Relaxed structures: Pnma ThSe2(101) on P21/c As2Se3(010)

1 cell of ThSe2(101) on 1 of As2Se3(010), with [010] along [100]; the film is strained by +2.3% and −2.9% in the plane and +0.4% along its normal. The learned potential PET-MAD placed the film on the substrate, for up to three pairs of terminations. DFT then relaxed up to 6 Å on each side of the interface, with the rest of the substrate held and the rest of the film rigid, and the same atoms of each slab alone.

The interface (20 As, 62 Se and 16 Th atoms), relaxed in r2SCAN+rVV10:
98
Lattice="4.3063 0 0 -0.1093 12.1222 0 0 0 64" pbc="T T F"
Se 2.314 10.37 7.076
Se 2.379 4.961 7.232
As 3.853 12.05 7.926
As 3.94 3.297 8.068
Se 0.331 7.639 8.125
Se 2.532 1.573 9.065
As 1.745 9.346 9.159
As 1.745 6.024 9.278
Se 0.171 11.004 9.983
Se 0.216 4.325 10.16
Se 4.123 7.921 12.06
Se 4.177 1.185 12.345
As 2.615 6.195 12.908
As 2.608 2.859 13.126
Se 1.805 10.65 13.172
Se 4.013 4.589 14.133
As 0.4 8.92 14.179
As 0.517 0.134 14.398
Se 1.97 7.246 14.96
Se 2.025 1.86 15.245
Se 2.172 10.262 17.051
Se 2.227 4.877 17.336
As 3.68 11.988 17.899
As 3.797 3.203 18.117
Se 0.184 7.533 18.163
Se 2.391 1.472 19.124
As 1.589 9.264 19.17
As 1.582 5.927 19.389
Se 0.02 10.938 19.951
Se 0.074 4.201 20.236
Se 4.123 7.921 22.042
Se 4.177 1.185 22.327
As 2.615 6.195 22.89
As 2.608 2.859 23.108
Se 1.805 10.65 23.154
Se 4.013 4.589 24.115
As 0.4 8.92 24.161
As 0.517 0.134 24.38
Se 1.97 7.246 24.942
Se 2.025 1.86 25.227
Se 2.024 10.542 26.96
Se 2.095 4.779 27.317
As 3.525 12.07 28.034
Se 0.117 7.537 28.122
As 3.672 3.186 28.241
As 1.569 9.261 29.052
Se 2.279 1.497 29.331
As 1.51 5.902 29.342
Se -0.055 10.82 30.055
Se 4.239 4.296 30.294
Se 1.735 8.275 31.666
Th 3.913 9.577 33.033
Se 1.829 11.94 33.193
Se 1.915 3.402 33.909
Th 4.077 1.456 34.66
Se 1.825 8.112 34.819
Se 3.981 10.726 35.765
Th 1.892 5.527 36.125
Se 4.051 3.681 36.546
Se 1.926 0.931 37.101
Se 4.028 7.202 37.465
Th 1.831 9.723 37.453
Th 4.081 2.048 38.991
Se 1.888 4.572 39.033
Se 3.989 10.921 39.383
Se 1.865 8.168 39.952
Th 4.027 6.244 40.488
Se 1.926 1.14 40.744
Se 4.057 3.532 41.599
Th 1.847 10.547 41.856
Se 4.01 8.623 42.391
Se 1.886 5.862 42.962
Se 4.095 0.09 43.311
Th 1.903 2.624 43.353
Th 4.036 7.047 44.846
Se 1.843 9.571 44.888
Se 4.053 3.798 45.238
Se 1.929 1.045 45.808
Th 3.982 11.243 46.344
Se 1.881 6.139 46.599
Se 4.012 8.531 47.455
Th 1.912 3.424 47.712
Se 4.074 1.5 48.247
Se 1.841 10.861 48.817
Se 4.049 5.088 49.166
Th 1.858 7.623 49.209
Th 3.995 12.076 50.75
Se 1.911 2.421 50.774
Se 4.011 8.721 51.089
Se 1.89 5.94 51.638
Th 4.053 4.113 52.087
Se 1.843 11.062 52.424
Se 4.086 1.601 53.542
Th 1.863 8.175 53.505
Se 4.024 6.209 54.311
Se 4.012 9.76 54.975
Th 1.925 0.048 55.218
Se 4.073 0.666 56.927

The strained slab of Pnma ThSe2(101) alone (32 Se and 16 Th atoms), relaxed in r2SCAN+rVV10:
48
Lattice="4.3063 0 0 -0.1093 12.1222 0 0 0 40.32" pbc="T T F"
Se 1.854 9.002 7.364
Th 4.008 9.61 9.062
Se 1.812 12.027 9.317
Se 1.901 3.443 9.999
Th 4.066 1.474 10.747
Se 1.849 8.055 10.732
Se 3.981 10.705 11.83
Th 1.884 5.532 12.161
Se 4.043 3.699 12.629
Se 1.922 0.931 13.175
Se 4.022 7.228 13.497
Th 1.829 9.701 13.488
Th 4.075 2.044 15.052
Se 1.882 4.568 15.094
Se 3.983 10.917 15.444
Se 1.859 8.164 16.013
Th 4.021 6.24 16.549
Se 1.921 1.136 16.805
Se 4.052 3.528 17.66
Th 1.842 10.543 17.917
Se 4.004 8.619 18.452
Se 1.88 5.858 19.022
Se 4.089 0.086 19.372
Th 1.898 2.62 19.414
Th 4.03 7.043 20.907
Se 1.837 9.567 20.949
Se 4.047 3.794 21.299
Se 1.923 1.041 21.869
Th 3.976 11.239 22.405
Se 1.876 6.135 22.66
Se 4.006 8.527 23.515
Th 1.906 3.42 23.773
Se 4.068 1.496 24.308
Se 1.835 10.857 24.878
Se 4.044 5.084 25.227
Th 1.853 7.619 25.27
Se 1.905 2.417 26.834
Th 3.989 12.072 26.811
Se 4.006 8.717 27.149
Se 1.884 5.936 27.699
Th 4.047 4.109 28.148
Se 1.838 11.057 28.485
Se 4.08 1.597 29.603
Th 1.857 8.17 29.566
Se 4.018 6.205 30.372
Se 4.006 9.756 31.036
Th 1.919 0.043 31.279
Se 4.068 0.662 32.988
